Relaxed surfaces of Zr5CuSb3 (P63/mcm)

Miller indices refer to the conventional cell with roughly a = 8.6 Å, c = 5.8 Å. A slab's termination, or an adsorbate's site, needn't be the most stable one. Unless it was free, the lattice is the bulk crystal's, which may come from another functional.

A (10-10) slab (4 Cu, 12 Sb and 20 Zr atoms), relaxed in r2SCAN+rVV10:
36
Lattice="5.8004 0 0 0 8.5858 0 0 0 28.169" pbc="T T F"
Sb 1.45 2.551 7.402
Sb 4.35 6.035 7.402
Zr 0 0 8.013
Zr 2.9 0 8.013
Zr 4.35 3.166 8.389
Zr 1.45 5.419 8.389
Cu 0 4.293 10.308
Cu 2.9 4.293 10.308
Sb 4.35 1.01 10.391
Zr 1.45 2.031 10.373
Zr 4.35 6.555 10.373
Sb 1.45 7.575 10.391
Zr 4.35 3.188 12.316
Zr 1.45 5.397 12.316
Zr 0 0 12.854
Zr 2.9 0 12.854
Sb 1.45 2.627 13.241
Sb 4.35 5.959 13.241
Sb 4.35 1.666 14.928
Sb 1.45 6.92 14.928
Zr 0 4.293 15.315
Zr 2.9 4.293 15.315
Zr 1.45 1.105 15.853
Zr 4.35 7.481 15.853
Zr 4.35 2.262 17.796
Sb 1.45 3.283 17.778
Sb 4.35 5.303 17.778
Zr 1.45 6.324 17.796
Cu 0 0 17.861
Cu 2.9 0 17.861
Zr 1.45 1.127 19.78
Zr 4.35 7.459 19.78
Zr 0 4.293 20.156
Zr 2.9 4.293 20.156
Sb 4.35 1.742 20.767
Sb 1.45 6.844 20.767

A (11-22) slab (10 Cu, 30 Sb and 50 Zr atoms), relaxed in r2SCAN+rVV10:
90
Lattice="10.3615 0 0 0 14.8711 0 0 0 25.9157" pbc="T T F"
Sb 6.518 0 7.534
Sb 6.178 4.647 7.747
Sb 6.178 10.224 7.747
Zr 1.686 1.89 7.902
Zr 1.686 12.981 7.902
Cu 3.657 0 7.97
Cu 8.471 7.436 8.12
Zr 8.228 2.422 8.161
Sb 0.206 4.513 8.157
Zr 3.209 4.856 8.198
Zr 3.209 10.015 8.198
Sb 0.206 10.358 8.157
Zr 8.228 12.449 8.161
Zr 0.78 7.436 8.414
Zr 5.788 7.436 8.431
Sb 9.986 0 8.619
Zr 4.955 2.125 8.874
Zr 4.955 12.746 8.874
Sb 3.273 7.436 9.798
Zr 8.33 5.461 9.868
Zr 8.33 9.41 9.868
Sb 2.687 2.918 10.415
Sb 2.687 11.953 10.415
Zr 2.2 0 10.503
Zr 7.579 0 10.467
Zr 10.037 2.461 10.476
Zr 10.037 12.41 10.476
Cu 4.91 0 10.576
Zr 4.869 4.987 10.559
Zr 4.869 9.884 10.559
Cu 10.013 7.436 10.658
Sb 7.071 2.88 10.843
Sb 7.071 11.991 10.843
Zr 1.445 5.515 11.065
Zr 1.445 9.356 11.065
Sb 6.598 7.436 11.249
Sb 10.059 0 12.249
Zr 4.738 1.962 12.403
Zr 4.738 12.909 12.403
Sb 9.502 4.591 12.63
Sb 9.502 10.28 12.63
Zr 3.997 7.436 12.796
Cu 6.494 0 12.958
Zr 1.313 2.476 12.958
Zr 6.494 4.952 12.958
Cu 1.313 7.436 12.958
Zr 6.494 9.919 12.958
Zr 1.313 12.395 12.958
Zr 8.992 7.436 13.12
Sb 3.487 4.591 13.286
Sb 3.487 10.28 13.286
Zr 8.251 1.962 13.513
Zr 8.251 12.909 13.513
Sb 2.93 0 13.666
Sb 6.391 7.436 14.666
Zr 1.182 5.515 14.85
Zr 1.182 9.356 14.85
Sb 5.918 2.88 15.072
Sb 5.918 11.991 15.072
Cu 8.078 0 15.34
Cu 2.975 7.436 15.258
Zr 0.427 0 15.413
Zr 5.409 0 15.448
Zr 2.951 2.461 15.44
Zr 8.119 4.987 15.356
Zr 8.119 9.884 15.356
Zr 2.951 12.41 15.44
Sb 10.301 2.918 15.501
Sb 10.301 11.953 15.501
Zr 4.658 5.461 16.048
Zr 4.658 9.41 16.048
Sb 9.716 7.436 16.118
Zr 8.033 2.125 17.042
Zr 8.033 12.746 17.042
Sb 3.002 0 17.297
Zr 1.847 7.436 17.501
Zr 7.201 7.436 17.485
Zr 9.78 4.856 17.718
Zr 9.78 10.015 17.718
Zr 4.76 2.422 17.755
Sb 2.421 4.513 17.759
Cu 4.517 7.436 17.796
Sb 2.421 10.358 17.759
Zr 4.76 12.449 17.755
Cu 9.331 0 17.946
Zr 0.941 1.89 18.014
Zr 0.941 12.981 18.014
Sb 6.811 4.647 18.169
Sb 6.811 10.224 18.169
Sb 6.47 0 18.382

A (21-31) slab (10 Cu, 30 Sb and 50 Zr atoms), relaxed in r2SCAN+rVV10 with the first 29 atoms held:
90
Lattice="10.3615 0 0 2.937 14.1305 0 0 0 27.3029" pbc="T T F"
Zr 3.124 4.618 11.391
Sb 11.925 14.004 11.53
Zr 4.561 13.566 11.715
Zr 6.617 5.587 11.991
Zr 10.051 4.826 12.137
Sb 11.672 9.664 12.215
Cu 8.118 10.218 12.558
Sb 4.563 10.772 12.901
Zr 3.247 1.479 12.98
Zr 6.681 0.718 13.126
Zr 11.675 6.87 13.401
Sb 4.311 6.432 13.587
Zr 10.174 1.687 13.726
Sb 7.868 3.493 13.77
Zr 12.423 12.209 13.791
Cu 9.741 12.261 13.823
Sb 8.677 6.9 13.876
Zr 6.371 8.705 13.92
Zr 7.06 12.314 13.855
Sb 1.873 3.96 14.059
Zr 4.871 3.522 14.244
Zr 9.864 9.674 14.52
Zr 2.937 8.914 14.666
Sb 4.558 13.751 14.745
Cu 8.428 0.175 15.087
Sb 4.873 0.729 15.43
Zr 6.494 5.566 15.509
Zr 9.928 4.805 15.655
Zr 4.561 10.957 15.93
Cu 1.847 2.28 7.608
Sb 8.504 2.545 7.837
Zr 10.087 7.244 8.059
Zr 2.885 6.718 8.213
Sb 11.194 12.463 8.407
Zr 8.149 12.637 8.513
Cu 3.348 4.112 8.635
Sb 4.174 9.395 8.583
Sb 5.204 13.001 8.727
Zr 6.064 3.905 8.817
Sb 8.627 9.77 8.833
Zr 10.306 0.598 8.942
Zr 10.96 4.226 8.921
Zr 6.522 7.678 8.912
Zr 11.607 9.483 9.205
Zr 6.804 0.717 9.616
Zr 3.458 1.565 9.562
Sb 8.402 5.575 9.682
Cu 4.813 5.989 9.809
Zr 2.985 11.523 10.367
Sb 11.643 6.73 10.485
Zr 6.338 10.751 10.519
Zr 8.436 2.758 10.882
Sb 1.08 2.349 11.089
Zr 9.862 11.687 11.111
Zr 3.825 8.189 11.31
Zr 9.156 8.154 11.268
Sb 7.589 13.517 11.264
Sb 5.465 2.817 11.392
Cu 6.509 8.209 11.373
Sb 7.573 10.563 16.113
Zr 2.364 2.195 16.323
Cu 10.049 2.203 16.291
Zr 3.052 5.802 16.295
Sb 11.079 7.586 16.263
Zr 7.392 2.243 16.383
Sb 11.903 10.991 16.394
Zr 9.635 12.846 16.539
Sb 5.101 8.049 16.595
Zr 8.108 7.649 16.756
Zr 13.143 13.767 17.135
Sb 4.891 3.675 17.162
Zr 6.127 13.008 17.281
Cu 1.328 4.356 17.799
Sb 8.126 4.839 17.966
Zr 9.744 9.678 18.03
Zr 2.722 8.8 18.133
Zr 4.926 0.923 18.439
Zr 6.274 9.824 18.657
Sb 7.899 0.616 18.815
Zr 9.982 2.711 18.751
Zr 5.544 6.173 18.777
Zr 10.474 6.483 18.838
Sb 3.93 11.5 18.916
Cu 2.787 6.233 18.956
Sb 1.994 1.012 19.057
Zr 11.349 11.876 19.145
Sb 8.297 12.075 19.235
Zr 3.281 3.694 19.442
Zr 6.431 3.166 19.577
Sb 8.018 7.86 19.802

A (10-12) slab (8 Cu, 24 Sb and 40 Zr atoms), relaxed in r2SCAN+rVV10:
72
Lattice="8.5858 0 0 0 15.9622 0 0 0 25.8078" pbc="T T F"
Cu 8.514 0.965 7.569
Sb 6.954 4.196 7.699
Sb 5.896 12.125 7.69
Zr 1.015 3.23 8.457
Zr 8.489 6.594 8.461
Zr 3.262 11.232 8.484
Zr 4.425 14.575 8.472
Sb 3.43 1.479 8.566
Sb 0.9 9.458 8.563
Zr 6.397 1.657 9.051
Zr 6.496 9.641 9.065
Zr 4.38 4.278 9.226
Zr 8.471 12.252 9.23
Zr 3.146 7.925 9.725
Zr 1.165 15.897 9.692
Sb 5.866 6.914 9.783
Sb 7.001 14.88 9.836
Sb 1.753 5.365 10.344
Cu 4.322 10.123 10.438
Sb 2.545 13.344 10.352
Cu 8.569 2.159 10.48
Zr 7.479 4.541 10.774
Zr 5.404 12.507 10.787
Zr 8.577 7.799 11.073
Zr 4.304 15.789 11.082
Zr 2.332 2.668 11.493
Zr 1.977 10.639 11.497
Sb 5.311 2.67 11.593
Sb 7.584 10.639 11.6
Zr 4.29 5.51 11.974
Zr 0.013 13.482 11.984
Zr 7.41 0.755 12.348
Zr 5.461 8.751 12.358
Sb 1.65 0.015 12.643
Sb 2.639 7.983 12.66
Cu 0 3.167 12.922
Cu 4.293 11.137 12.885
Sb 6.932 6.322 13.147
Sb 5.943 14.289 13.165
Zr 1.168 5.553 13.45
Zr 3.117 13.549 13.46
Zr 4.306 0.822 13.824
Zr 8.583 8.795 13.833
Sb 3.291 3.666 14.208
Sb 1.018 11.635 14.214
Zr 6.27 3.666 14.31
Zr 6.625 11.637 14.315
Zr 4.285 6.506 14.735
Zr 0.011 14.478 14.725
Zr 1.111 1.798 15.021
Zr 3.186 9.763 15.034
Cu 4.276 12.146 15.327
Cu 0.029 4.182 15.37
Sb 6.838 0.96 15.455
Sb 6.046 8.939 15.463
Sb 1.573 7.39 16.025
Sb 2.708 15.386 15.972
Zr 7.438 6.379 16.083
Zr 5.458 14.37 16.116
Zr 4.178 2.052 16.577
Zr 0.088 10.027 16.582
Zr 2.203 4.664 16.742
Zr 2.104 12.647 16.756
Sb 5.193 4.847 17.245
Sb 7.723 12.826 17.242
Zr 7.555 3.073 17.324
Zr 4.196 7.711 17.346
Zr 0.132 15.691 17.336
Zr 5.308 11.075 17.351
Sb 1.603 2.179 18.118
Sb 2.661 10.109 18.109
Cu 4.221 13.34 18.239

A (21-32) slab (12 Cu, 36 Sb and 60 Zr atoms), relaxed in r2SCAN+rVV10:
108
Lattice="10.3615 0 0 3.8673 17.7074 0 0 0 26.4772" pbc="T T F"
Sb 13.334 17.696 7.513
Zr 2 0.509 7.629
Sb 2.019 3.474 7.557
Zr 4.086 9.42 7.701
Sb 5.011 0.361 7.889
Zr 7.076 10.319 7.943
Zr 3.677 5.822 7.999
Cu 5.607 3.898 8.176
Sb 6.161 7.42 8.206
Zr 4.697 12.479 8.23
Cu 7.243 12.973 8.158
Zr 9.843 12.969 8.423
Sb 12.036 7.841 8.637
Sb 8.942 4.264 8.666
Zr 7.647 15.498 8.805
Zr 11.047 16.159 8.793
Zr 7.32 1.878 8.864
Zr 9.083 7.266 8.904
Sb 9.599 10.25 9.352
Zr 10.713 1.892 9.524
Sb 12.594 13.7 9.476
Zr 12.625 10.679 9.551
Zr 3.81 2.606 9.686
Zr 4.077 16.042 9.771
Zr 1.149 5.211 10.042
Cu 5.788 14.069 10.033
Zr 6.505 5.297 10.224
Sb 5.202 10.49 10.158
Cu 3.802 5.254 10.414
Sb 6.379 17.678 10.477
Zr 3.93 7.862 10.655
Zr 7.438 8.597 10.844
Zr 7.541 12.167 10.782
Sb 9.387 14.491 10.828
Sb 8.522 0.213 10.939
Zr 9.411 17.478 10.882
Sb 6.062 2.688 11.528
Zr 9.067 3.141 11.531
Zr 10.875 8.486 11.483
Zr 10.991 12.006 11.507
Sb 9.041 6.188 11.68
Zr 4.042 12.77 11.745
Sb 1.696 2.997 11.966
Cu 2.209 6.486 12.204
Zr 11.892 15.333 12.178
Zr 6.862 15.389 12.262
Cu 4.171 15.384 12.362
Sb 2.78 10.099 12.471
Zr 0.46 0.336 12.713
Sb 5.786 6.877 12.756
Zr 3.886 1.051 12.908
Zr 3.995 4.557 12.881
Zr 5.826 9.896 12.925
Sb 8.835 10.373 12.854
Zr 7.297 0.94 13.596
Zr 7.406 4.446 13.569
Sb 6.324 12.832 13.623
Zr 9.333 13.309 13.553
Sb 9.373 16.328 13.721
Zr 10.832 5.161 13.764
Sb 12.379 13.105 14.006
Cu 10.989 7.82 14.115
Zr 8.297 7.816 14.215
Zr 3.268 7.872 14.299
Cu 12.95 16.718 14.273
Sb 9.596 2.499 14.511
Zr 11.117 10.435 14.732
Sb 6.118 17.016 14.797
Zr 2.225 2.355 14.946
Sb 5.23 2.809 14.949
Zr 4.168 11.199 14.971
Zr 4.285 14.718 14.994
Sb 2.769 5.284 15.538
Zr 5.748 5.727 15.595
Sb 5.772 8.714 15.649
Zr 7.722 14.607 15.633
Zr 7.618 11.038 15.695
Zr 11.229 15.342 15.822
Sb 8.78 5.527 16
Cu 7.49 0.243 16.063
Zr 4.787 0.2 16.253
Sb 9.957 12.714 16.319
Zr 10.143 0.286 16.435
Cu 9.371 9.135 16.444
Zr 11.082 7.163 16.706
Zr 7.482 2.891 16.791
Zr 12.896 12.526 16.926
Zr 10.94 3.605 16.954
Sb 2.565 9.504 17.001
Sb 5.56 12.954 17.126
Zr 3.972 3.619 17.613
Zr 6.076 15.938 17.573
Zr 4.112 7.045 17.684
Zr 7.513 7.707 17.672
Sb 2.35 1.233 17.811
Sb 13.485 15.363 17.841
Zr 5.316 10.235 18.054
Zr 10.462 10.725 18.247
Cu 5.685 1.599 18.301
Cu 7.917 10.232 18.319
Sb 8.998 15.784 18.271
Zr 8.083 12.886 18.534
Zr 11.482 17.382 18.478
Sb 6.281 5.136 18.588
Zr 9.292 4.988 18.848
Zr 11.074 13.785 18.776
Sb 9.273 2.023 18.921
Sb 1.825 5.508 18.964

A (21-30) slab (8 Cu, 24 Sb and 40 Zr atoms), relaxed in r2SCAN+rVV10:
72
Lattice="5.8004 0 0 0 22.7159 0 0 0 27.8622" pbc="T T F"
Sb 4.35 4.248 7.457
Zr 4.35 1.311 7.864
Zr 1.45 3.519 8.303
Sb 4.35 21.143 8.518
Zr 2.901 6.446 8.944
Zr 5.799 6.446 8.944
Zr 1.45 22.093 9.035
Sb 1.45 9.042 9.168
Cu 0.225 1.632 9.657
Cu 2.675 1.632 9.657
Sb 4.35 16.843 10.21
Zr 4.35 9.25 10.26
Zr 4.35 3.693 10.444
Sb 4.35 12.256 10.377
Zr 2.919 19.507 10.627
Zr 5.782 19.507 10.627
Sb 1.45 4.732 10.891
Zr 1.45 11.417 11.023
Zr 4.35 22.702 11.11
Sb 4.35 6.606 11.531
Zr 2.923 14.559 11.63
Zr 5.777 14.559 11.63
Zr 1.45 7.595 11.827
Sb 1.45 17.186 11.883
Sb 1.45 21.814 11.865
Zr 1.45 2.034 11.996
Cu 2.941 9.752 12.448
Cu 5.759 9.752 12.448
Sb 4.35 2.251 12.964
Sb 4.35 20.372 13.112
Zr 4.35 17.452 13.191
Zr 4.35 11.827 13.387
Zr 2.902 4.869 13.514
Zr 5.799 4.869 13.514
Sb 1.45 12.842 13.583
Zr 1.45 19.469 13.779
Zr 4.35 8.115 14.083
Zr 0.001 -0.001 14.348
Zr 2.899 -0.001 14.348
Sb 4.35 14.742 14.28
Zr 1.45 15.757 14.476
Sb 1.45 7.211 14.75
Zr 1.45 10.131 14.671
Sb 1.45 2.616 14.898
Cu 0.041 17.831 15.414
Cu 2.859 17.831 15.414
Zr 4.35 2.833 15.866
Sb 4.35 5.77 15.997
Sb 4.35 10.397 15.98
Zr 4.35 19.988 16.035
Zr 0.023 13.024 16.232
Zr 2.877 13.024 16.232
Sb 1.45 20.978 16.331
Zr 1.45 4.882 16.752
Zr 4.35 16.167 16.839
Sb 4.35 0.136 16.971
Zr 0.019 8.076 17.235
Zr 2.881 8.076 17.235
Zr 1.45 1.174 17.418
Sb 1.45 15.327 17.485
Zr 1.45 18.334 17.602
Sb 1.45 10.74 17.653
Cu 3.126 3.235 18.205
Cu 5.575 3.235 18.205
Sb 4.35 18.541 18.695
Zr 4.35 5.49 18.827
Zr 0.001 21.138 18.919
Zr 2.899 21.138 18.919
Sb 1.45 6.441 19.344
Zr 4.35 1.349 19.559
Zr 1.45 3.556 19.999
Sb 1.45 0.619 20.405

A (0001) slab (8 Cu, 24 Sb and 40 Zr atoms), relaxed in r2SCAN+rVV10:
72
Lattice="8.5858 0 0 0 14.8711 0 0 0 26.6008" pbc="T T F"
Zr 4.289 2.491 7.677
Zr 0.006 9.903 7.671
Cu 4.294 7.432 7.761
Sb 1.619 2.905 8.717
Sb 1.699 12.009 8.714
Sb 5.216 14.828 8.719
Sb 6.032 4.532 8.756
Sb 0.957 7.387 8.752
Sb 5.949 10.389 8.751
Zr 3.216 5.427 9.141
Zr 6.565 7.489 9.145
Zr 3.125 9.387 9.14
Zr 2.208 0.04 9.17
Zr 7.437 1.884 9.175
Zr 7.506 12.95 9.174
Zr 0.009 4.952 10.265
Zr 4.285 12.399 10.263
Zr 4.287 2.473 10.413
Cu 4.29 7.435 10.444
Zr 0.008 9.918 10.412
Cu 0.002 0.001 10.504
Zr 6.28 0.008 11.837
Zr 1.149 1.986 11.848
Zr 5.433 5.465 11.828
Zr 2.024 7.444 11.837
Zr 5.447 9.402 11.826
Zr 1.133 12.873 11.844
Sb 6.945 2.895 11.88
Sb 2.613 4.571 11.868
Sb 7.628 7.409 11.872
Sb 2.663 10.327 11.866
Sb 6.893 12.008 11.878
Sb 3.312 14.839 11.874
Cu 8.578 14.869 13.238
Zr 4.289 2.475 13.29
Zr 0.004 4.96 13.311
Zr 0.004 9.917 13.286
Zr 4.289 12.389 13.315
Cu 4.301 7.437 13.363
Sb 5.251 0.027 14.729
Sb 1.68 2.864 14.733
Sb 5.934 4.541 14.721
Sb 0.981 7.468 14.727
Sb 5.986 10.299 14.722
Sb 1.63 11.98 14.735
Zr 7.446 1.971 14.773
Zr 3.144 5.449 14.753
Zr 6.598 7.427 14.764
Zr 3.16 9.434 14.756
Zr 7.432 12.905 14.775
Zr 2.269 14.862 14.764
Cu 4.291 7.435 16.097
Cu 0.003 0 16.157
Zr 0.006 4.962 16.188
Zr 4.285 12.388 16.189
Zr 4.284 2.484 16.335
Zr 0.008 9.907 16.338
Zr 5.442 5.552 17.426
Zr 2.085 7.395 17.431
Zr 5.372 9.356 17.427
Zr 1.077 2.009 17.459
Zr 1.168 12.92 17.461
Zr 6.313 14.818 17.456
Sb 3.336 0.049 17.849
Sb 6.847 2.903 17.845
Sb 6.929 11.917 17.85
Sb 2.674 4.53 17.884
Sb 7.663 7.478 17.882
Sb 2.594 10.297 17.887
Cu 8.585 0.004 18.84
Zr 0.004 4.944 18.924
Zr 4.287 12.404 18.929

A (11-21) slab (6 Cu, 18 Sb and 30 Zr atoms), relaxed in r2SCAN+rVV10 with the first 24 atoms held:
54
Lattice="10.3615 0 0 -0.3101 10.3569 0 0 0 24.957" pbc="T T F"
Sb 7.868 1.547 10.556
Sb 1.311 7.911 10.556
Zr 4.871 1.46 11.023
Sb 1.873 1.93 10.951
Zr 1.313 4.912 11.023
Cu 8.118 8.364 11.023
Sb 4.311 4.442 11.096
Sb 8.677 4.825 11.491
Sb 4.563 8.818 11.491
Zr 6.371 6.565 11.974
Zr 9.928 2.359 12.705
Zr 6.494 3.133 12.749
Zr 2.937 6.585 12.749
Zr 2.061 9.995 12.705
Cu 9.741 10.037 12.749
Zr 9.864 7.359 12.793
Zr 7.06 10.08 12.793
Zr 3.06 3.153 13.523
Sb 4.868 0.9 14.006
Sb 0.754 4.893 14.006
Sb 5.12 5.276 14.401
Cu 1.313 1.353 14.474
Zr 8.118 4.806 14.474
Zr 4.561 8.258 14.474
Sb 1.104 1.138 7.522
Sb 8.356 8.61 7.524
Zr 8.463 1.122 7.709
Cu 5.065 5.219 7.652
Zr 0.868 8.493 7.709
Sb 5.447 1.548 7.969
Sb 1.384 5.491 7.969
Zr 3.168 3.265 8.603
Cu 6.618 6.819 8.829
Zr 10.048 3.229 9.248
Zr 2.927 10.141 9.248
Zr 6.645 4.035 9.411
Zr 9.291 6.58 9.368
Zr 3.834 6.763 9.411
Zr 6.299 9.483 9.368
Zr 9.86 10.16 10.014
Sb 7.601 7.832 14.679
Sb 8.087 1.821 15.013
Sb 1.578 8.138 15.013
Zr 9.621 9.913 15.247
Zr 5.505 2.984 16.106
Zr 2.817 5.591 16.106
Zr 3.169 0.235 16.201
Cu 2.789 2.874 16.187
Zr 0.14 3.175 16.201
Zr 9.789 6.421 16.18
Zr 6.125 9.977 16.18
Zr 6.193 6.382 16.803
Sb 8.096 4.379 17.535
Sb 4.135 8.224 17.535

A (31-40) slab (10 Cu, 30 Sb and 50 Zr atoms), relaxed in r2SCAN+rVV10 with the first 40 atoms held:
90
Lattice="5.8004 0 0 0 30.9566 0 0 0 28.0195" pbc="T T F"
Zr 4.35 10.09 11.842
Cu 0 2.381 11.948
Cu 2.9 2.381 11.948
Zr 1.45 25.629 12.053
Sb 1.45 22.708 12.271
Zr 1.45 12.28 12.384
Zr 4.35 4.571 12.489
Zr 0 15.478 12.635
Zr 2.9 15.478 12.635
Sb 1.45 5.595 12.743
Sb 1.45 18.132 12.892
Sb 4.35 25.921 13.066
Sb 4.35 7.502 13.215
Zr 0 28.575 13.322
Zr 2.9 28.575 13.322
Zr 1.45 8.526 13.468
Zr 4.35 0.817 13.573
Sb 4.35 21.345 13.687
Zr 4.35 18.424 13.904
Cu 0 10.716 14.01
Cu 2.9 10.716 14.01
Zr 1.45 3.007 14.115
Sb 1.45 0.086 14.333
Zr 1.45 20.615 14.446
Zr 4.35 12.906 14.552
Zr 0 23.813 14.697
Zr 2.9 23.813 14.697
Sb 1.45 13.929 14.805
Sb 1.45 26.467 14.954
Sb 4.35 3.299 15.128
Sb 4.35 15.837 15.277
Zr 0 5.953 15.385
Zr 2.9 5.953 15.385
Zr 1.45 16.86 15.53
Zr 4.35 9.151 15.636
Sb 4.35 29.68 15.749
Zr 4.35 26.759 15.967
Cu 0 19.05 16.072
Cu 2.9 19.05 16.072
Zr 1.45 11.341 16.177
Sb 4.35 27.397 7.377
Zr 4.35 24.492 8.045
Zr 1.45 26.744 8.282
Zr 0.001 29.744 8.629
Zr 2.899 29.744 8.629
Sb 1.45 1.408 8.655
Sb 4.35 21.694 9.017
Zr 1.45 22.678 9.431
Sb 4.35 4.764 9.485
Zr 4.35 1.739 9.781
Cu 0.22 24.985 9.795
Cu 2.68 24.985 9.795
Zr 1.45 3.927 10.313
Zr 4.35 27.112 10.401
Zr 2.903 7.104 10.666
Zr 5.798 7.104 10.666
Sb 1.45 9.733 10.722
Sb 1.45 28.213 10.725
Sb 4.35 17.568 10.958
Sb 4.35 30.108 11.175
Zr 2.924 20.245 11.279
Zr 5.776 20.245 11.279
Zr 1.45 0.184 11.402
Zr 4.35 23.496 11.446
Sb 4.35 13.067 11.568
Sb 1.45 8.364 16.451
Zr 4.35 21.248 16.618
Zr 1.45 28.892 16.573
Zr 0.024 1.186 16.741
Zr 2.876 1.186 16.741
Sb 1.45 22.28 16.845
Sb 1.45 3.864 17.062
Sb 4.35 11.698 17.297
Sb 4.35 24.175 17.294
Zr 0.002 14.327 17.353
Zr 2.898 14.327 17.353
Zr 1.45 25.276 17.619
Zr 4.35 17.504 17.707
Zr 1.45 19.693 18.239
Cu 3.12 27.403 18.225
Cu 5.58 27.403 18.225
Sb 1.45 16.668 18.535
Zr 4.35 29.71 18.589
Sb 1.45 30.694 19.002
Sb 4.35 20.023 19.364
Zr 2.901 22.644 19.391
Zr 5.8 22.644 19.391
Zr 4.35 25.644 19.738
Zr 1.45 27.896 19.975
Sb 1.45 24.991 20.643

A (10-12) slab (8 Cu, 24 Sb and 40 Zr atoms), relaxed in r2SCAN+rVV10 with the first 28 atoms held:
72
Lattice="8.5858 0 0 0 15.9622 0 0 0 25.4986" pbc="T T F"
Zr 1.128 3.401 10.843
Zr 3.165 11.382 10.843
Zr 0 6.726 11.103
Zr 4.293 14.707 11.103
Sb 3.31 1.581 11.553
Zr 6.33 1.581 11.553
Sb 0.983 9.562 11.553
Zr 6.549 9.562 11.553
Zr 4.293 4.417 12.003
Zr 0 12.398 12.003
Zr 3.165 7.742 12.263
Zr 1.128 15.723 12.263
Sb 5.948 6.891 12.595
Sb 6.931 14.872 12.595
Cu 0 2.108 12.904
Cu 4.293 10.089 12.904
Sb 1.655 5.305 13.213
Sb 2.638 13.287 13.213
Zr 7.458 4.455 13.545
Zr 5.421 12.436 13.545
Zr 0 7.78 13.805
Zr 4.293 15.761 13.805
Zr 2.256 2.635 14.255
Sb 5.276 2.635 14.255
Zr 2.037 10.616 14.255
Sb 7.603 10.616 14.255
Zr 4.293 5.471 14.705
Zr 0 13.452 14.705
Cu 4.247 7.965 7.616
Cu 0.046 15.946 7.616
Sb 1.651 3.14 7.748
Sb 2.642 11.121 7.748
Zr 7.538 2.267 8.418
Zr 5.341 10.248 8.418
Zr 0.069 5.522 8.476
Zr 4.224 13.503 8.476
Sb 5.196 0.42 8.605
Sb 7.682 8.401 8.605
Zr 2.227 0.57 9.027
Zr 2.066 8.551 9.027
Zr 4.244 3.227 9.232
Zr 0.049 11.209 9.232
Zr 5.451 6.78 9.671
Zr 7.428 14.761 9.671
Sb 2.683 5.815 9.85
Sb 1.61 13.796 9.85
Cu 0.001 1.064 10.343
Cu 4.292 9.045 10.343
Sb 6.867 4.275 10.429
Sb 6.011 12.256 10.429
Zr 7.462 0.752 14.992
Zr 5.417 8.733 14.992
Sb 2.548 7.908 15.403
Sb 1.745 15.889 15.403
Cu 8.572 3.13 15.46
Cu 4.307 11.111 15.46
Sb 7.002 6.365 16.015
Sb 5.876 14.346 16.015
Zr 1.147 5.366 16.115
Zr 3.146 13.347 16.115
Zr 4.382 1 16.583
Zr 8.497 8.981 16.583
Zr 6.38 3.631 16.769
Zr 6.499 11.612 16.769
Sb 3.391 3.813 17.229
Sb 0.902 11.794 17.229
Zr 4.382 6.688 17.326
Zr 8.497 14.67 17.326
Zr 1.072 1.978 17.359
Zr 3.221 9.959 17.359
Sb 6.99 1.133 18.102
Sb 5.889 9.114 18.102
